Relaxed structures from a DFT study of an O vacancy near the interface of SiO2 on Si3N4

They can include metastable forms and reference structures, such as a clean host or a free molecule. Learned potentials proposed many of the starting structures, and made any amorphous part.

A periodic cell (H11N81O74Si97, charge -1, net moment 1 μB), relaxed in r2SCAN:
263
Lattice="11.3 0 0 0 11.3 0 0.0291 0.0511 25.4063" pbc="T T T"
O 6.294 10.152 0.151
N 1.791 6.478 0.34
Si 6.859 8.628 0.254
Si 3.191 9.752 0.302
O 10.476 10.584 0.304
N 10.71 7.852 0.422
O 8.915 5.917 0.473
Si 9.583 2.281 0.653
N 4.175 8.399 0.813
O 4.917 5.979 0.872
N 1.652 9.274 0.862
Si 1.09 2.043 0.987
O 11.023 2.981 0.958
N 3.753 11.165 1.087
Si 6.036 4.845 1.161
N 8.259 3.105 1.298
Si 3.428 3.828 1.3
Si 5.487 10.927 1.28
Si 9.99 6.632 1.43
N 6.229 1.063 1.616
O 2.505 2.533 1.607
N 9.223 0.871 1.831
N 5.027 3.534 1.768
N 6.615 7.982 1.85
Si 10.584 11.138 1.858
N 11.186 5.521 2.004
Si 1.507 6.139 1.952
Si 7.745 1.604 2.075
N 0.644 0.898 2.171
N 2.679 4.955 2.331
Si 5.012 8.434 2.374
N 7.056 5.295 2.494
Si 1.276 9.199 2.556
Si 5.485 2.172 2.732
Si 8.002 3.901 2.805
N 10.957 9.786 2.84
N 5.183 10.073 2.805
N 9.139 7.124 2.931
Si 3.73 11.031 2.876
Si 7.383 6.943 2.973
H 10.243 9.073 2.951
N 1.458 7.552 3.071
N 7.044 2.553 3.425
Si 10.961 4.614 3.442
H 3.623 6.889 3.475
N 2.357 10.189 3.498
N 4.271 1.274 3.632
N 0.86 3.426 3.741
N 9.468 3.856 3.731
N 4.392 7.502 3.698
Si 0.688 1.694 3.792
Si 2.362 4.248 3.848
H 9.69 1.796 4.036
N 10.453 1.277 4.44
N 11.154 5.991 4.648
Si 9.651 6.716 4.556
N 6.822 7.393 4.608
N 2.411 5.677 4.729
Si 1.33 6.924 4.715
N 1.928 1.142 4.894
N 3.411 3.526 4.998
Si 3.493 1.862 5.101
N 8.436 5.55 5.15
Si 1.874 10.715 5.083
H 7.407 2.452 5.204
Si 5.234 7.217 5.164
Si 9.026 4.006 5.451
N 0.314 10.399 5.673
Si 10.276 0.308 5.775
Si 7.781 6.844 5.944
N 9.266 7.773 5.875
N 8.062 2.695 5.961
Si 3.297 4.99 5.958
N 4.857 5.669 6.025
N 1.837 7.702 6.211
N 3.06 10.143 6.226
H 10.881 4.944 6.348
N 8.914 10.68 6.278
H 5.546 10.678 6.394
N 10.191 4.258 6.639
N 5.052 8.28 6.564
N 4.161 1.53 6.675
Si 3.339 8.524 6.794
Si 9.29 9.083 6.907
Si 4.275 11.126 6.952
N 10.735 0.853 7.31
N 2.264 5.169 7.37
Si 5.783 5.27 7.436
N 6.992 6.555 7.418
Si 0.354 10.638 7.376
Si 7.465 2.484 7.549
N 6.058 3.541 7.645
Si 1.812 6.793 7.738
N 7.688 9.164 7.759
Si 7.978 10.898 7.751
N 6.791 0.866 7.912
Si 6.317 8.14 7.861
N 10.756 9.292 7.965
Si 4.668 2.544 8.073
N 1.628 0.203 8.151
Si 10.251 3.786 8.241
N 0.584 3.15 8.287
N 3.152 7.687 8.323
Si 0.526 1.487 8.418
N 8.919 2.713 8.517
Si 1.953 4.061 8.63
N 4.215 10.836 8.684
N 3.262 3.084 8.87
N 4.888 5.538 8.851
N 0.575 6.953 8.948
Si 5.659 0.365 9.228
N 8.871 11.177 9.195
Si 0.24 8.61 9.31
Si 4.285 7.015 9.441
Si 2.598 10.964 9.435
N 5.602 8.149 9.469
Si 9.399 1.471 9.611
N 10.218 4.853 9.585
H 5.255 4.979 9.614
N 5.097 1.856 9.696
N 1.7 9.545 9.875
N 11.086 1.266 9.988
H 9.358 4.85 10.114
N 1.705 4.826 10.167
Si 0.242 5.736 10.207
N 6.461 10.648 10.298
Si 3.572 2.297 10.406
N 2.42 0.993 10.67
Si 8.045 11.178 10.684
Si 5.855 9.141 10.847
N 10.908 8.693 10.902
N 8.435 1.577 11.009
N 3.858 6.496 11.034
H 8.799 7.059 11.045
Si 0.655 0.861 11.393
Si 2.927 5.022 11.351
Si 1.184 9.212 11.476
N 3.704 3.49 11.682
N 11.162 6.249 11.842
Si 9.977 7.547 11.775
O 7.031 8.73 11.927
N 4.455 9.188 11.914
N 8.705 10.735 12.227
Si 3.769 7.64 12.32
N 0.969 10.677 12.291
N 2.038 8.001 12.396
Si 9.093 1.144 12.511
N 10.78 1.575 12.627
O 2.228 5.403 12.781
O 5.673 4.755 12.883
Si 1.151 6.607 12.94
Si 7.437 9.922 13.004
N 6.096 11.057 13.036
Si 4.601 3.544 13.199
N 9.629 8.174 13.327
Si 4.608 10.255 13.324
O 5.486 2.251 13.528
H 10.2 8.99 13.522
O 3.271 11.158 13.545
O 8.087 1.593 13.725
N 4.683 7.048 13.737
Si 1.711 10.747 13.826
Si 6.043 5.963 13.899
O 7.491 6.755 13.896
Si 6.535 1.132 13.964
O 1.319 2.969 14.057
Si 0.139 1.877 14.16
O 0.839 6.883 14.516
Si 8.438 7.949 14.536
O 3.686 3.736 14.555
O 0.869 0.514 14.668
O 1.58 9.401 14.671
N 7.577 9.441 14.652
N 4.851 9.538 14.894
Si 4.543 7.902 15.239
O 10.373 2.311 15.277
Si 2.318 3.271 15.318
O 6.212 5.146 15.301
O 6.385 0.528 15.477
Si 1.563 8.002 15.466
Si 6.288 10.183 15.636
O 3.08 7.582 15.82
O 9.154 7.783 15.967
O 2.466 1.882 16.198
O 1.59 4.411 16.232
O 5.676 7.386 16.307
O 10.521 5.743 16.721
Si 6.37 5.95 16.699
Si 10.376 2.095 16.89
O 0.864 8.235 16.889
Si 9.362 6.755 17.203
O 6.162 9.935 17.233
Si 1.753 0.9 17.341
O 0.145 0.961 17.279
O 8.888 1.685 17.288
Si 0.387 4.764 17.307
O 7.875 6.076 17.287
O 2.024 10.577 17.413
O 10.863 3.415 17.651
O 5.52 5.126 17.753
Si 1.301 9.265 18.09
O 4.724 2.776 18.353
Si 8.03 1.804 18.646
O 7.289 3.242 18.641
O 0.992 5.403 18.629
O 9.759 7.456 18.618
Si 5.897 10.743 18.625
O 6.954 0.633 18.662
O 2.329 1.548 18.703
O 4.462 0.163 18.806
Si 5.818 3.903 18.756
O 11.173 9.666 18.757
Si 3.878 1.643 19.146
O 2.281 8.505 19.147
Si 10.049 8.779 19.535
O 8.603 9.47 19.748
O 8.998 1.544 19.898
O 6.075 9.733 19.884
O 5.721 4.586 20.202
O 4.005 6.662 20.217
Si 0.767 5.124 20.289
Si 2.654 7.556 20.441
O 1.935 3.927 20.462
O 3.94 2.136 20.677
O 1.467 6.552 20.846
Si 7.398 9.696 20.827
Si 4.849 5.594 21.115
O 10.643 8.675 21.052
Si 8.878 0.891 21.385
Si 3.061 3.299 21.41
O 7.616 11.155 21.507
O 10.194 11.274 21.613
O 2.985 8.546 21.709
O 3.934 4.562 21.972
O 7.305 8.559 21.976
O 5.83 6.401 22.086
Si 10.84 9.897 22.129
O 8.73 2.123 22.391
O 1.109 10.247 22.361
Si 9.683 3.529 22.467
O 2.455 2.511 22.662
O 11.105 2.786 22.901
Si 6.844 7.313 22.924
Si 2.213 9.22 22.944
O 8.117 6.418 23.381
O 10.132 9.389 23.492
Si 1.227 3.002 23.562
O 1.394 4.664 23.739
O 1.311 8.14 23.773
O 9.181 4.123 23.983
O 3.668 6.561 24.006
O 3.213 9.864 24.064
N 6.11 7.773 24.416
Si 2.517 5.508 24.548
Si 8.266 5.299 24.56
H 9.534 1.733 24.739
O 1.38 1.954 24.818
O 6.804 4.802 25.108
Si 4.679 7.18 25.145
Si 9.947 9.252 25.08
O 3.352 4.257 25.162
Si 1.067 7.987 25.359
O 8.431 8.888 25.374

A periodic cell (H11N81O74Si97, charge +1, net moment 1 μB), relaxed in r2SCAN:
263
Lattice="11.3 0 0 0 11.3 0 0.0291 0.0511 25.4063" pbc="T T T"
O 6.264 10.166 0.141
Si 6.801 8.632 0.231
Si 3.166 9.776 0.344
O 10.387 10.586 0.301
O 8.884 5.927 0.374
N 1.722 6.478 0.354
N 10.655 7.862 0.411
Si 9.708 2.421 0.826
N 4.126 8.413 0.834
O 4.821 5.996 0.931
N 1.612 9.297 0.868
Si 1.165 2.022 1.067
O 11.181 3.079 1.089
N 3.741 11.187 1.106
N 8.302 3.198 1.343
Si 5.958 4.886 1.251
Si 5.482 10.956 1.286
Si 3.404 3.832 1.361
Si 9.93 6.626 1.41
N 6.235 1.1 1.598
O 2.57 2.489 1.696
N 9.255 0.958 1.807
N 4.998 3.561 1.835
N 6.588 7.99 1.826
Si 10.572 11.149 1.854
N 11.123 5.538 2.018
Si 1.447 6.149 1.98
Si 7.747 1.671 2.051
N 0.646 0.876 2.193
N 2.603 4.95 2.345
Si 4.994 8.452 2.388
N 7.022 5.335 2.528
Si 1.254 9.216 2.58
Si 5.482 2.177 2.762
N 10.927 9.796 2.835
N 5.189 10.091 2.8
Si 7.98 3.953 2.87
N 9.105 7.145 2.908
Si 3.731 11.042 2.903
Si 7.356 6.986 2.988
H 10.217 9.08 2.952
N 1.432 7.565 3.081
N 7.043 2.573 3.424
Si 10.941 4.627 3.474
H 3.595 6.925 3.495
N 2.355 10.192 3.507
N 4.288 1.269 3.659
N 4.383 7.52 3.706
Si 0.676 1.697 3.834
N 0.833 3.431 3.782
N 9.456 3.864 3.771
Si 2.332 4.254 3.883
H 9.699 1.89 4.133
N 10.432 1.268 4.437
Si 9.635 6.74 4.543
N 11.138 6.01 4.649
N 6.81 7.441 4.61
N 2.403 5.693 4.742
Si 1.319 6.938 4.74
N 1.933 1.146 4.901
N 3.402 3.536 5.007
Si 3.496 1.872 5.12
N 8.407 5.576 5.124
Si 1.877 10.718 5.102
H 7.425 2.455 5.231
Si 5.226 7.237 5.179
Si 9.012 4.049 5.495
N 0.313 10.403 5.674
Si 10.271 0.307 5.784
Si 7.773 6.874 5.942
N 9.264 7.789 5.864
N 8.077 2.71 5.981
Si 3.3 5.006 5.969
N 4.863 5.68 6.021
N 1.832 7.715 6.228
N 3.068 10.15 6.23
N 8.915 10.679 6.284
H 10.804 5.068 6.426
H 5.561 10.684 6.383
N 5.05 8.292 6.578
N 4.174 1.534 6.677
N 10.139 4.355 6.702
Si 3.338 8.534 6.813
Si 9.296 9.087 6.918
Si 4.294 11.129 6.95
N 10.738 0.859 7.312
N 2.27 5.178 7.379
Si 5.789 5.277 7.436
N 6.995 6.566 7.413
Si 0.356 10.644 7.383
Si 7.472 2.491 7.569
N 6.065 3.549 7.644
Si 1.815 6.798 7.755
N 7.695 9.167 7.767
Si 7.985 10.903 7.757
N 6.8 0.869 7.916
Si 6.323 8.147 7.87
N 10.764 9.293 7.972
Si 4.678 2.55 8.072
N 1.633 0.211 8.15
N 0.578 3.165 8.278
Si 10.246 3.806 8.278
N 3.155 7.693 8.337
Si 0.531 1.499 8.415
N 8.925 2.719 8.536
Si 1.957 4.064 8.632
N 4.229 10.838 8.681
N 3.264 3.08 8.859
N 4.893 5.543 8.85
N 0.579 6.951 8.965
Si 5.671 0.367 9.231
N 8.884 11.182 9.196
Si 0.251 8.613 9.321
Si 4.294 7.019 9.445
Si 2.611 10.969 9.429
N 5.611 8.151 9.474
Si 9.412 1.474 9.621
N 10.229 4.847 9.638
H 5.265 4.983 9.61
N 5.109 1.86 9.691
N 1.715 9.553 9.88
N 11.102 1.273 9.99
N 1.722 4.822 10.177
H 9.373 4.849 10.173
Si 0.259 5.734 10.229
N 6.472 10.65 10.307
Si 3.587 2.302 10.394
N 2.438 0.998 10.67
Si 8.061 11.174 10.683
Si 5.872 9.14 10.848
N 10.934 8.697 10.918
N 8.45 1.571 11.025
N 3.877 6.5 11.041
H 8.826 7.059 11.065
Si 0.687 0.86 11.382
Si 2.949 5.026 11.351
Si 1.212 9.216 11.484
N 3.759 3.506 11.656
Si 10.008 7.548 11.786
N 11.191 6.252 11.866
O 7.047 8.713 11.929
N 4.476 9.189 11.922
N 8.735 10.716 12.218
Si 3.797 7.639 12.324
N 1.004 10.682 12.303
N 2.068 8.007 12.416
Si 9.127 1.12 12.511
N 10.806 1.561 12.625
O 5.772 4.767 12.849
O 2.258 5.401 12.793
Si 1.184 6.61 12.948
Si 7.469 9.906 12.993
N 6.133 11.042 13.049
Si 4.705 3.546 13.126
N 9.675 8.182 13.341
Si 4.632 10.257 13.32
O 5.584 2.255 13.463
H 10.216 9.028 13.501
O 3.307 11.179 13.566
N 4.727 7.033 13.742
O 8.157 1.552 13.762
Si 1.745 10.762 13.832
O 1.459 2.871 13.91
Si 6.098 5.96 13.891
O 7.545 6.752 13.939
Si 6.589 1.123 13.956
Si 0.202 1.879 14.124
O 3.802 3.726 14.496
O 0.884 6.892 14.534
Si 8.489 7.962 14.543
O 0.88 0.508 14.698
O 1.643 9.42 14.694
N 7.618 9.442 14.651
N 4.879 9.527 14.889
Si 2.413 3.253 15.169
Si 4.595 7.89 15.237
O 10.533 2.472 15.27
O 6.248 5.126 15.301
O 6.405 0.535 15.477
Si 1.627 8.013 15.456
Si 6.318 10.184 15.597
O 3.133 7.577 15.846
O 1.647 4.441 15.988
O 9.215 7.802 15.983
O 2.501 1.94 16.175
O 5.73 7.373 16.316
Si 6.445 5.944 16.677
O 10.667 5.81 16.769
Si 10.468 2.233 16.871
O 0.926 8.253 16.895
Si 0.57 4.805 17.136
O 8.936 1.945 17.223
Si 9.431 6.766 17.195
O 6.194 9.911 17.197
O 0.151 1.032 17.286
Si 1.764 0.97 17.292
O 7.967 6.036 17.26
O 2.025 10.648 17.37
O 11.088 3.501 17.672
O 5.612 5.155 17.791
Si 1.273 9.365 18.023
O 1.501 5.441 18.322
O 4.716 2.824 18.413
O 7.007 0.644 18.53
Si 8.069 1.829 18.571
O 9.828 7.431 18.636
Si 5.94 10.753 18.551
O 2.351 1.579 18.68
O 11.146 9.71 18.709
O 4.508 0.183 18.761
O 7.301 3.243 18.776
Si 5.844 3.919 18.782
Si 3.894 1.627 19.133
O 2.278 8.678 19.168
Si 10.067 8.786 19.512
O 8.599 9.408 19.74
O 9.084 1.442 19.754
Si 1.938 5.436 19.836
O 6.074 9.74 19.822
O 5.635 4.606 20.233
O 3.502 6.308 20.198
O 2.061 3.971 20.408
Si 2.454 7.763 20.466
O 1.225 6.679 20.609
O 3.913 2.043 20.708
Si 7.374 9.659 20.785
O 10.7 8.729 21.02
Si 8.877 0.854 21.243
Si 4.734 5.494 21.192
O 7.623 11.129 21.422
Si 3.044 3.169 21.462
O 10.207 11.318 21.629
O 2.959 8.512 21.772
O 5.542 6.597 21.974
O 7.229 8.542 21.952
O 8.623 2.164 22.13
O 3.911 4.418 22.08
Si 10.845 9.93 22.13
O 1.126 10.272 22.351
O 2.156 2.435 22.54
Si 6.687 7.329 22.902
Si 2.189 9.261 23.019
O 10.913 2.653 23.189
O 7.877 6.298 23.291
Si 9.331 2.551 23.543
O 10.136 9.406 23.473
Si 1.113 2.952 23.655
O 1.337 4.605 23.753
O 1.285 8.163 23.792
O 8.856 4.036 23.93
O 3.597 6.51 24.033
O 3.209 9.899 24.091
H 8.808 1.401 24.342
N 6.001 7.774 24.406
Si 8.091 5.285 24.566
Si 2.441 5.471 24.607
O 1.438 1.936 24.886
Si 9.888 9.249 25.062
O 3.277 4.22 25.209
O 6.665 4.814 25.173
Si 4.59 7.175 25.184
O 8.359 8.847 25.237
Si 1.02 8.005 25.388

A periodic cell (H11N81O74Si97, charge -1, net moment 1 μB), relaxed in r2SCAN:
263
Lattice="11.3 0 0 0 11.3 0 0.0291 0.0511 25.4063" pbc="T T T"
O 6.32 10.148 0.118
Si 6.887 8.627 0.228
O 9.033 5.911 0.332
N 1.814 6.48 0.331
Si 3.232 9.732 0.29
O 10.521 10.598 0.311
N 10.735 7.875 0.42
Si 9.655 2.268 0.679
O 5.031 5.92 0.755
N 4.204 8.366 0.801
O 11.105 2.966 0.938
N 1.692 9.276 0.86
Si 6.168 4.799 1.048
Si 1.169 2.026 1.056
N 3.799 11.152 1.062
N 8.322 3.111 1.276
Si 3.507 3.838 1.306
Si 5.531 10.921 1.264
Si 10.03 6.619 1.396
N 6.293 1.048 1.595
O 2.585 2.544 1.642
N 5.12 3.518 1.691
N 9.286 0.881 1.811
N 6.647 7.97 1.814
Si 10.643 11.136 1.877
N 11.229 5.513 1.985
Si 1.551 6.139 1.955
Si 7.798 1.607 2.062
N 0.697 0.89 2.21
N 2.744 4.968 2.319
N 7.139 5.291 2.405
Si 5.051 8.423 2.365
Si 1.327 9.199 2.564
Si 5.542 2.167 2.705
Si 8.062 3.904 2.795
N 11.002 9.775 2.839
N 5.227 10.065 2.779
Si 7.417 6.931 2.942
N 9.173 7.11 2.884
H 10.289 9.06 2.944
Si 3.776 11.031 2.865
N 1.502 7.549 3.062
N 7.097 2.557 3.397
Si 11.008 4.618 3.442
H 3.641 6.907 3.475
N 2.406 10.194 3.488
N 4.328 1.277 3.605
N 0.909 3.429 3.724
N 9.52 3.847 3.721
N 4.433 7.495 3.682
Si 0.733 1.698 3.833
Si 2.414 4.248 3.839
H 9.747 1.861 4.111
N 10.493 1.277 4.454
Si 9.684 6.717 4.528
N 11.19 5.997 4.624
N 6.855 7.379 4.57
N 2.449 5.675 4.718
Si 1.372 6.924 4.72
N 1.992 1.144 4.888
N 3.468 3.53 4.973
Si 3.557 1.867 5.095
N 8.466 5.547 5.104
Si 1.925 10.716 5.09
H 7.449 2.443 5.215
Si 5.273 7.213 5.159
Si 9.065 4.012 5.452
N 0.364 10.405 5.661
Si 10.322 0.307 5.799
N 9.297 7.773 5.837
Si 7.816 6.842 5.918
N 8.117 2.69 5.954
Si 3.338 4.991 5.955
N 4.9 5.666 6.012
N 1.88 7.701 6.203
N 3.121 10.135 6.198
H 5.612 10.701 6.262
N 8.963 10.667 6.278
H 10.892 4.985 6.376
N 10.213 4.282 6.644
N 5.101 8.28 6.551
N 4.228 1.53 6.652
Si 3.387 8.525 6.794
Si 9.338 9.071 6.899
Si 4.365 11.116 6.899
N 10.781 0.835 7.332
N 2.304 5.161 7.356
Si 5.833 5.261 7.426
N 7.036 6.552 7.392
Si 0.403 10.627 7.377
Si 7.524 2.466 7.553
N 6.117 3.538 7.619
Si 1.851 6.784 7.735
N 7.74 9.148 7.754
Si 8.046 10.886 7.769
N 6.853 0.843 7.887
Si 6.363 8.135 7.865
N 10.804 9.267 7.937
N 1.677 0.179 8.14
Si 4.723 2.548 8.065
N 0.639 3.126 8.241
Si 10.303 3.755 8.235
N 3.198 7.673 8.309
Si 0.574 1.461 8.465
N 8.976 2.681 8.511
Si 1.996 4.042 8.619
N 4.304 10.789 8.606
N 4.941 5.534 8.841
N 3.327 3.098 8.869
N 0.603 6.942 8.927
Si 5.706 0.349 9.195
N 8.923 11.152 9.221
Si 0.283 8.603 9.303
Si 4.32 7 9.44
Si 2.679 10.931 9.408
N 5.638 8.132 9.47
Si 9.454 1.457 9.65
N 10.244 4.843 9.561
H 5.279 4.95 9.598
N 5.177 1.856 9.654
N 1.739 9.519 9.862
N 11.136 1.301 10.027
N 1.724 4.824 10.14
H 9.417 4.756 10.134
Si 0.26 5.73 10.184
N 6.477 10.634 10.292
Si 3.641 2.246 10.391
N 2.618 0.892 10.592
Si 8.055 11.173 10.691
Si 5.852 9.14 10.849
N 10.91 8.704 10.877
N 8.4 1.574 10.986
N 3.862 6.486 11.027
H 8.799 7.072 11.001
Si 2.928 4.999 11.338
Si 0.735 1.079 11.518
Si 1.168 9.276 11.466
N 3.676 3.457 11.694
Si 9.973 7.557 11.74
N 11.159 6.255 11.811
N 4.439 9.176 11.907
O 7.003 8.732 11.955
Si 3.735 7.638 12.305
N 0.927 10.73 12.276
N 8.639 10.766 12.272
N 2.018 8.029 12.404
Si 8.973 1.194 12.542
N 10.6 1.63 12.684
O 2.22 5.415 12.759
Si 1.138 6.618 12.914
O 5.566 4.705 12.971
Si 7.375 9.944 13.02
N 6.021 11.06 13.054
Si 4.448 3.527 13.279
N 9.594 8.162 13.304
Si 4.547 10.242 13.323
H 10.136 9.002 13.491
O 3.22 11.13 13.579
O 7.903 1.672 13.699
O 5.272 2.213 13.676
N 4.629 7.043 13.752
Si 1.637 10.792 13.806
Si 5.979 5.95 13.917
O 7.434 6.733 13.887
Si 6.403 1.137 13.996
Si 0.024 1.924 14.15
O 1.071 3.151 14.283
O 0.796 6.875 14.496
Si 8.391 7.932 14.501
O 0.859 0.609 14.65
O 3.51 3.774 14.639
N 7.528 9.423 14.665
O 1.436 9.454 14.688
N 4.803 9.533 14.911
Si 4.467 7.908 15.239
O 10.19 2.198 15.262
O 6.173 5.168 15.341
Si 1.472 8.033 15.432
O 6.322 0.504 15.509
Si 2.169 3.306 15.465
Si 6.24 10.163 15.649
O 2.99 7.63 15.815
O 9.099 7.731 15.945
O 2.392 1.874 16.267
O 5.568 7.4 16.352
O 1.474 4.335 16.583
Si 6.285 5.982 16.726
Si 10.191 1.967 16.837
O 10.455 5.767 16.898
O 0.766 8.226 16.873
O 8.7 1.485 17.171
Si 9.26 6.791 17.245
O 0.05 0.951 17.305
O 6.137 9.939 17.273
Si 1.657 0.884 17.375
O 7.771 6.126 17.368
Si 0.134 4.626 17.498
O 1.944 10.558 17.489
O 10.489 3.331 17.628
O 5.426 5.129 17.758
Si 1.178 9.235 18.085
O 4.655 2.78 18.372
Si 7.935 1.776 18.547
O 7.251 3.248 18.58
Si 5.804 10.762 18.634
O 2.229 1.553 18.749
Si 5.772 3.902 18.731
O 9.615 7.535 18.663
O 11.063 9.718 18.721
O 4.341 0.142 18.765
O 6.782 0.711 18.752
O 0.445 5.046 19.025
Si 3.797 1.63 19.128
O 2.014 8.35 19.198
Si 9.951 8.871 19.536
O 9.034 1.495 19.692
O 8.547 9.628 19.778
O 6.015 9.86 19.975
O 5.719 4.611 20.18
O 3.782 6.531 20.204
Si 2.441 7.427 20.485
Si 0.638 4.906 20.633
O 3.915 2.103 20.672
O 1.809 3.777 20.775
Si 7.367 9.887 20.874
O 1.266 6.396 20.998
O 10.59 8.761 21.041
Si 4.817 5.614 21.074
Si 8.988 1.028 21.236
O 7.679 0.067 21.521
Si 3.138 3.232 21.524
O 10.253 0.088 21.602
O 2.857 8.434 21.702
O 5.782 6.561 21.945
O 9.03 2.477 21.977
O 3.986 4.544 21.974
O 7.281 8.738 22.017
Si 10.84 9.974 22.122
Si 10.149 3.631 22.357
O 1.123 10.267 22.352
O 2.713 2.452 22.851
O 0.032 2.687 22.936
Si 6.809 7.415 22.852
Si 2.186 9.2 22.946
O 8.097 6.497 23.235
O 10.135 9.477 23.485
O 9.421 4.394 23.62
Si 1.43 2.929 23.677
O 1.456 4.615 23.742
O 1.269 8.147 23.778
O 3.685 6.555 23.985
O 3.23 9.816 24.04
Si 8.376 5.376 24.39
N 6.123 7.791 24.375
Si 2.55 5.51 24.564
H 9.57 1.853 24.705
O 1.482 1.862 24.897
O 6.966 4.765 24.977
Si 4.717 7.171 25.117
Si 9.977 9.277 25.077
O 3.372 4.245 25.162
O 8.458 8.886 25.337
Si 1.088 7.997 25.373
